Relaxed structures: AlMo on amorphous HfSiO4

The learned potential PET-MAD made the oxide and the electrode by melting and quenching. DFT then relaxed the atoms toward forces of 0.1 eV/Å.

A periodic stack of oxide and electrode (Al38Hf19Mo37O76Si19), relaxed in r2SCAN:
189
Lattice="10.5 0 0 0 10.5 0 0 0 26.5287" pbc="T T T"
O 7.111 5.276 0.143
O 3.173 5.628 0.084
Si 6.788 3.693 0.215
Si 3.626 4.053 0.202
Si 6.224 6.647 0.198
O 3.145 8.345 0.539
Si 2.843 9.942 0.458
O 7.176 7.867 0.552
O 0.112 5.946 0.774
O 6.758 0.178 1.014
Si 3.457 6.844 1.147
Si 10.284 10.235 1.106
O 3.981 0.348 1.194
O 5.061 6.639 1.373
O 1.462 10.309 1.369
O 7.418 3.171 1.605
O 9.571 8.926 1.667
O 3.387 3.651 1.763
Si 5.411 0.311 2
O 9.894 0.956 2.132
O 0.482 3.283 2.08
Hf 7.64 8.89 2.173
O 2.496 6.594 2.424
Hf 0.677 5.237 2.516
Hf 9.031 2.79 2.617
O 5.464 9.299 2.662
Hf 1.323 1.346 3.104
O 5.569 1.408 3.138
Si 3.422 3.587 3.375
O 9.214 4.515 3.619
O 7.207 7.534 3.588
O 3.046 2.067 3.797
O 7.867 10.112 3.785
O 2.266 4.593 3.901
O 0.481 6.506 4.092
O 4.806 3.821 4.179
O 8.175 2.16 4.362
O 1.374 10.453 4.375
O 0.244 2.352 4.511
O 4.67 6.609 4.462
Hf 5.121 8.585 4.516
Hf 2.593 6.552 4.755
O 3.081 8.487 4.761
Si 8.133 0.597 4.981
Hf 5.297 1.864 5.16
Si 7.584 7.319 5.152
O 4.494 10.455 5.238
O 7.272 5.734 5.442
Hf 8.485 4.027 5.518
O 9.102 7.71 5.497
Si 10.321 6.658 5.582
O 9.548 0.333 5.735
Hf 5.26 5.061 5.801
Si 10.495 1.637 5.944
O 6.547 8.284 5.943
Hf 2.617 10.094 5.903
O 6.918 0.731 6.039
O 6.528 3.37 6.02
O 9.826 5.291 6.244
O 1.151 7.215 6.298
O 3.32 5.652 6.385
O 1.406 1.343 6.723
O 9.581 2.667 6.852
Al 2.612 2.459 7.845
Mo 5.123 3.141 7.866
Al 6.751 0.906 7.976
Al 3.376 5.153 8.152
Al 4.199 0.499 8.302
Mo 1.305 7.858 8.281
Al 3.905 8.293 8.337
Mo 6.486 8.371 8.427
Al 6.187 5.729 8.542
Mo 1.407 10.331 8.537
Al 9.396 2.095 8.682
Al 8.727 7.153 8.867
Al 8.721 9.889 8.882
Al 7.296 3.487 9.457
Mo 2.494 6.646 10.174
Mo 5.509 9.876 10.248
Mo 2.742 1.487 10.326
Al 1.852 3.971 10.297
Mo 10.448 8.456 10.328
Al 5.308 1.953 10.487
Mo 4.879 4.533 10.527
Al 10.475 5.771 10.498
Al 5.129 7.21 10.545
Mo 2.742 9.225 10.543
Mo 0.003 0.627 10.632
Al 7.826 1.131 10.757
Mo 7.756 5.692 10.868
Mo 9.501 3.346 11.056
Al 7.508 8.389 11.171
Mo 6.8 3.361 12.183
Al 1.324 7.546 12.325
Al 1.14 2.301 12.431
Mo 3.639 3.436 12.382
Mo 3.83 0.598 12.572
Mo 1.435 10.184 12.683
Mo 6.542 0.086 12.785
Al 3.537 6.032 12.769
Mo 4.222 8.601 12.766
Al 9.388 9.437 12.765
Mo 6.248 6.167 12.878
Mo 9.254 6.666 12.924
Mo 1.093 4.892 12.955
Al 9.043 1.62 13.072
Mo 8.651 4.343 13.678
Al 5.315 2.149 14.029
Mo 7.159 8.248 13.975
Mo 2.756 2.212 14.613
Mo 5.326 4.61 14.71
Mo 1.804 7.366 14.792
Al 2.886 9.758 14.907
Mo 0.211 0.049 15.033
Mo 4.749 7.16 15.045
Mo 2.562 4.869 15.077
Mo 5.358 10.324 15.111
Al 8.032 10.463 15.079
Mo 0.097 2.798 15.156
Mo 7.503 2.654 15.287
Al 10.38 5.546 15.309
Al 9.593 8.116 15.272
Mo 7.584 5.934 15.499
Mo 4.33 2.465 16.616
Al 6.568 8.598 16.606
Al 1.707 1.158 16.834
Mo 9.094 3.832 16.885
Al 9.323 1.195 17.014
Al 1.306 9.017 16.961
Mo 3.762 7.841 17.063
Al 6.626 1.082 17.225
Al 6.404 4.015 17.197
Al 1.467 3.702 17.314
Al 1.558 6.368 17.298
Al 3.927 5.053 17.353
Al 4.09 10.395 17.492
Al 6.003 6.482 17.722
Al 3.172 2.267 18.806
O 9.379 4.116 19.458
O 9.291 6.853 19.989
O 10.205 1.115 20.228
Hf 0.327 2.947 20.316
Si 8.7 5.329 20.305
O 2.413 2.016 20.398
O 7.101 5.256 20.445
O 7.774 0.439 21.22
O 3.982 3.887 21.305
O 6.241 2.572 21.527
Si 9.9 6.978 21.525
Si 9.286 0.916 21.564
Si 2.925 2.803 21.748
O 0.968 7.267 21.726
Hf 5.843 4.51 21.808
O 9.49 5.363 21.807
O 9.313 2.535 22.029
Si 6.58 1.124 22.098
O 1.45 3.541 22.069
O 5.285 0.19 22.295
O 9.048 7.982 22.449
O 9.938 0.018 22.707
O 4.726 5.89 22.882
O 3.177 1.939 23.1
O 2.04 9.706 23.084
O 6.597 7.706 23.154
O 7.109 4.438 23.353
Hf 2.015 7.624 23.355
O 7.344 1.423 23.571
O 4.012 8.257 23.678
Hf 3.862 10.497 23.665
Hf 8.487 3.25 23.814
Si 5.223 7.129 23.759
Si 8.072 8.007 23.752
Hf 1.382 3.574 24.196
O 1.551 5.777 24.206
Hf 0.52 10.397 24.335
O 0.428 1.893 24.365
O 7.975 9.42 24.541
O 10.008 4.334 24.708
O 0.656 8.162 24.724
O 8.632 6.878 24.765
O 5.279 0.157 25.082
O 5.442 6.806 25.326
Hf 7.113 0.449 25.41
Hf 10.393 6.292 25.381
O 2.505 10.421 25.486
O 7.553 2.692 25.668
O 2.656 3.323 25.688
O 9.928 0.043 26.113
O 5.178 3.603 26.485

A periodic stack of oxide and electrode (Al38Hf19Mo37O76Si19), relaxed in r2SCAN:
189
Lattice="10.5 0 0 0 10.5 0 0 0 26.5983" pbc="T T T"
Si 4.481 5.178 0.011
Si 9.48 6.313 0.022
O 6.358 0.683 0.093
Hf 5.892 2.749 0.203
Si 1.949 6.677 0.255
O 9.121 7.905 0.287
O 9.425 0.275 0.428
O 4.095 10.063 0.391
O 5.633 6.12 0.574
O 6.275 8.644 0.665
O 1.952 8.156 0.921
O 4.123 3.955 1.034
Si 5.585 10.069 1.024
Hf 2.317 10.338 1.239
O 9.185 5.683 1.517
Si 5.838 7.351 1.588
O 2.219 5.777 1.661
O 0.458 3.535 1.907
O 2.742 1.59 2.038
O 6.602 3.422 2.009
Si 9.461 0.44 2.051
Hf 2.358 3.545 2.189
O 4.482 7.753 2.367
O 0.541 0.142 2.519
O 8.959 1.864 2.596
O 7.051 7.071 2.574
Hf 8.86 7.733 2.618
O 8.627 9.661 2.583
O 5.605 10.385 2.591
Hf 9.191 3.861 2.692
Hf 2.489 7.326 2.955
O 2.775 9.387 3.152
O 0.494 7.591 3.388
Si 6.059 3.82 3.506
O 5.201 5.225 3.484
O 2.455 3.818 4.106
Hf 4.824 9.443 4.145
O 5.22 2.656 4.251
O 7.458 4.087 4.335
O 10.006 4.746 4.255
Hf 1.548 0.146 4.39
O 3.247 6.567 4.587
O 8.856 7.787 4.62
Si 4.848 6.235 4.762
O 5.491 7.723 4.85
Si 10.422 7.886 4.951
O 3.471 0.243 5.077
O 1.03 1.884 5.063
O 0.578 9.29 5.396
Si 1.913 3.178 5.503
O 5.957 10.35 5.587
Si 10.322 5.169 5.781
Hf 4.822 1.62 5.926
O 0.393 6.687 5.91
O 5.419 5.389 6.017
O 3.153 2.695 6.438
O 0.993 4.211 6.355
Hf 7.044 4.396 6.429
O 8.97 5.088 6.702
O 6.383 2.596 6.845
Al 6.816 9.589 7.043
Al 8.755 0.342 8.098
Al 0.537 1.321 8.487
Mo 3.038 2.065 8.624
Al 6.054 2.337 8.713
Al 8.879 5.164 8.723
Al 4.811 10.48 8.72
Al 3.668 8.195 8.944
Al 6.332 8.046 9.132
Al 8.874 8.166 9.076
Al 1.071 8.408 9.11
Al 6.088 4.964 9.155
Mo 0.652 3.993 9.372
Al 2.529 5.924 9.54
Mo 8.853 2.55 9.644
Mo 2.454 0.015 10.169
Mo 7.073 0.34 10.158
Mo 3.848 3.625 10.155
Mo 10.049 10.126 10.457
Mo 10.378 6.449 10.629
Mo 4.942 6.588 10.816
Al 4.713 1.237 10.981
Mo 0.748 2.244 10.98
Al 7.58 6.088 10.992
Mo 4.941 9.19 11.23
Al 2.52 8.056 11.317
Mo 6.538 3.081 11.39
Mo 7.842 8.842 11.497
Al 1.668 4.697 11.83
Al 8.73 1.58 12.007
Mo 9.381 4.288 11.985
Mo 2.915 2.34 12.414
Al 4.323 4.731 12.529
Al 1.208 0.221 12.572
Al 0.211 8.146 12.551
Al 6.444 0.408 12.835
Al 5.805 7.44 13.243
Mo 3.767 10.18 13.223
Mo 6.893 4.739 13.312
Al 8.522 6.877 13.284
Mo 2.844 6.766 13.523
Mo 9.301 10.068 13.525
Mo 0.218 2.732 13.621
Mo 0.457 5.748 13.936
Mo 4.98 2.634 14.042
Mo 2.593 4.153 14.53
Al 1.719 9.073 14.612
Mo 7.848 1.807 14.675
Al 2.184 1.41 14.835
Al 8.847 4.326 14.915
Al 4.895 5.42 15.017
Mo 7.464 9.177 14.991
Mo 9.88 7.97 15.294
Al 5.406 0.422 15.407
Mo 4.321 8.152 15.362
Mo 7.376 6.5 15.731
Mo 9.953 0.44 15.847
Mo 0.734 3.625 16.021
Mo 6.408 3.279 16.093
Al 1.791 6.795 16.121
Mo 3.147 10.112 16.567
Mo 3.808 2.373 16.654
Mo 9.618 6 16.794
Mo 5.931 8.872 17.131
Mo 7.437 0.666 17.204
Al 9.006 2.849 17.183
Mo 0.83 9.194 17.204
Al 3.099 4.851 17.256
Al 5.379 6.3 17.445
Al 8.606 8.615 17.505
Al 1.42 1.431 17.552
Al 3.526 8.136 18.191
Al 4.989 0.438 18.45
Al 9.676 0.35 18.561
Si 3.879 2.919 18.922
Al 6.987 2.315 19.093
O 5.386 3.208 19.684
O 3.385 8.071 20.072
O 3.088 2.562 20.366
O 4.724 0.418 20.473
O 7.248 2.228 20.897
O 2.051 5.703 21.033
Si 3.271 6.751 21.005
O 4.716 6.057 21.143
O 10.236 1.702 21.488
Hf 5.168 2.216 21.49
Hf 1.688 1.682 21.694
Hf 4.116 9.457 21.685
O 2.109 10.167 22.06
O 5.933 8.745 22.155
O 8.278 10.001 22.16
Hf 8.461 1.457 22.299
Si 1.447 5.064 22.427
O 6.97 5.343 22.415
O 3.097 7.624 22.425
Si 5.41 5.524 22.516
O 1.761 3.509 22.605
O 4.828 3.995 22.642
O 10.441 5.519 22.608
O 3.626 1.771 22.833
Si 7.397 8.847 22.86
O 6.242 1.275 23.039
O 8.269 7.527 23.137
Hf 8.647 5.59 23.413
O 8.66 3.338 23.574
O 2.452 5.506 23.681
O 1.159 1.321 23.821
O 4.844 6.442 23.789
O 4.013 9.817 23.778
Si 3.27 6.905 23.955
Hf 3.583 3.268 24.146
Hf 1.796 9.815 24.072
O 8.602 0.998 24.488
O 10.455 9.256 24.507
O 7.084 9.363 24.468
Hf 5.522 0.291 24.553
O 2.448 7.99 24.812
Si 8.765 2.542 24.998
Si 1.114 1.945 25.334
O 4.631 1.905 25.325
O 5.088 4.289 25.405
O 8.68 5.687 25.385
O 2.195 3.099 25.577
Hf 8.898 9.6 25.563
O 10.211 2.635 25.718
O 1.603 0.5 26.029
O 7.62 3.032 26.012
O 3.262 6.09 26.022
O 0.563 6.205 26.216

A periodic stack of oxide and electrode (Al38Hf19Mo37O76Si19), relaxed in r2SCAN:
189
Lattice="10.5 0 0 0 10.5 0 0 0 27.4353" pbc="T T T"
O 9.532 3.482 0.04
Hf 2.057 9.127 0.028
O 4.143 9.832 0.022
Si 9.158 8.734 0.346
O 2.115 3.092 0.391
O 8.721 10.317 0.505
O 5.949 7.735 0.577
Hf 7.762 4.086 0.653
O 1.584 0.301 0.83
O 4.593 1.701 0.973
Hf 0.364 4.333 1.151
O 2.994 7.766 1.392
O 7.457 2.09 1.548
Si 7.884 0.498 1.694
O 8.885 7.942 1.714
Hf 2.442 1.721 1.828
O 9.023 5.049 1.918
Hf 5.039 8.895 1.851
O 6.018 4.301 1.984
O 6.405 10.383 2.036
O 0.907 6.237 2.376
O 0.722 2.774 2.53
O 3.58 10.203 2.632
Hf 5.598 2.339 2.728
Si 2.269 7.08 2.701
O 8.829 0.279 3.016
O 3.668 2.956 3.071
Hf 9.345 6.655 3.162
Hf 5.576 5.644 3.544
O 5.378 7.826 3.497
O 3.371 6.266 3.597
O 1.825 8.435 3.611
O 7.42 6.32 3.83
O 1.833 0.848 3.867
Si 2.597 9.883 3.877
Hf 0.027 2 4.335
O 8.68 2.688 4.335
O 5.053 1.321 4.433
O 6.225 3.678 4.405
O 9.014 8.367 4.402
Si 8.779 9.987 4.463
O 9.977 5.474 4.736
Hf 3.344 2.479 5.083
O 7.248 9.92 5.051
O 9.927 0.306 5.239
Si 7.468 3.104 5.316
O 3.3 9.648 5.302
Hf 7.08 7.814 5.408
O 1.339 2.932 5.534
O 5.374 6.181 5.537
Hf 3.688 7.583 5.541
O 3.692 4.227 5.891
Si 9.219 5.354 6.141
Hf 5.471 0.264 6.248
O 5.376 8.661 6.198
O 7 1.872 6.285
O 8.089 4.209 6.293
O 2.147 6.598 6.325
O 8.377 6.689 6.475
O 3.963 1.678 6.797
Hf 1.811 4.684 6.814
Al 4.808 5.242 7.088
O 10.331 5.094 7.3
Al 7.314 1.607 8.08
Al 5.138 8.217 8.088
Al 7.659 9.47 8.229
Mo 2.937 6.841 8.406
Al 4.184 2.456 8.54
Mo 7.76 6.905 8.517
Mo 3.051 10.152 8.528
Al 1.028 8.419 8.949
Al 10.265 0.254 9.013
Al 10.394 5.785 9.073
Mo 5.503 0.137 9.368
Mo 2.636 4.648 9.498
Mo 5.76 5.329 9.486
Al 1.463 2.224 9.603
Al 9.11 2.837 9.676
Mo 9.203 8.239 10.027
Mo 6.509 2.957 10.051
Mo 6.528 8.182 10.371
Mo 8.08 0.288 10.511
Mo 3.422 8.864 10.458
Mo 8.232 5.262 10.693
Mo 3.697 1.141 10.904
Mo 1.611 6.668 10.991
Al 4.305 3.642 11.159
Mo 4.431 6.527 11.226
Mo 0.139 4.294 11.342
Mo 1.092 9.801 11.37
Al 10.141 1.449 11.7
Al 6.087 1.137 12.009
Al 8.131 2.93 12.151
Al 9.992 7.594 12.377
Al 1.948 2.35 12.519
Mo 7.216 7.152 12.605
Mo 5.221 9.108 12.627
Mo 6.119 4.689 12.701
Mo 8.01 9.658 12.747
Mo 2.925 5.005 12.887
Mo 2.204 7.974 13.189
Mo 3.246 0.056 13.331
Al 8.77 5.18 13.348
Al 4.369 2.535 13.627
Mo 0.176 10.141 13.633
Mo 10.328 3.08 13.894
Mo 4.649 6.938 13.892
Al 0.709 5.753 13.981
Al 8.564 1.144 14.354
Al 5.949 0.501 14.631
Mo 7.096 3.297 14.671
Mo 9.365 7.57 14.879
Al 4.61 4.612 15.045
Mo 6.793 8.476 14.99
Al 2.231 3.588 15.122
Mo 6.944 5.938 15.129
Mo 1.617 0.934 15.315
Mo 3.977 9.067 15.309
Al 1.277 8.775 15.581
Mo 2.479 6.347 15.893
Al 9.108 4.759 15.987
Mo 9.31 9.848 16.225
Mo 4.584 2.108 16.284
Mo 10.178 2.237 16.288
Al 5.009 6.904 16.622
Al 7.394 1.439 16.802
Al 6.301 4.181 17.082
Al 0.087 7.109 17.203
Al 7.871 7.391 17.236
Al 5.859 9.758 17.182
Al 0.886 4.595 17.293
Al 3.361 0.113 17.437
Al 3.61 4.404 17.415
Al 2.076 2.291 17.654
Al 2.712 8.202 17.744
Al 0.7 10.454 17.814
Al 8.076 9.672 18.556
O 0.727 4.869 20.356
O 7.863 9.681 20.495
O 8.715 4.159 20.715
O 3.219 3.467 20.816
O 9.025 6.795 20.758
Si 9.774 5.356 20.982
O 5.637 0.797 21.198
Si 1.963 4.372 21.34
Si 7.186 0.376 21.427
O 8.099 1.712 21.429
O 6.237 3.634 21.422
Si 7.806 3.289 21.712
Hf 4.735 2.518 21.783
O 2.537 5.749 21.984
Hf 8.083 8.053 21.976
O 1.316 3.462 22.543
O 10.08 5.368 22.56
O 6.444 7.256 22.727
O 2.318 8.298 22.733
O 7.411 10.06 22.884
Si 2.487 6.769 23.224
O 8.114 3.597 23.281
O 2.367 1.233 23.352
O 9.354 7.718 23.429
O 3.769 3.389 23.517
O 5.811 1.945 23.639
Si 2.208 2.805 23.703
Hf 2.784 9.85 23.831
Si 10.066 6.303 23.853
O 3.994 6.638 23.917
Si 5.618 6.689 24.013
O 4.707 9.707 24.003
O 6.208 5.126 24.226
O 1.175 6.453 24.21
Hf 6.226 0.223 24.463
Si 7.751 4.462 24.601
O 8.981 5.508 24.848
Hf 5.083 3.329 25.135
O 1.713 3.223 25.176
O 6.062 7.453 25.364
O 2.144 9.382 25.525
O 4.282 1.613 25.829
O 7.13 3.465 25.77
O 3.826 4.396 26.193
O 6.337 0.399 26.46
Si 2.269 4.046 26.494
O 8.187 8.163 26.6
Si 6.863 7.241 26.79
O 1.306 5.225 27.015
Si 4.857 0.736 27.091
O 7.248 5.707 27.062
O 0.198 8.535 27.392
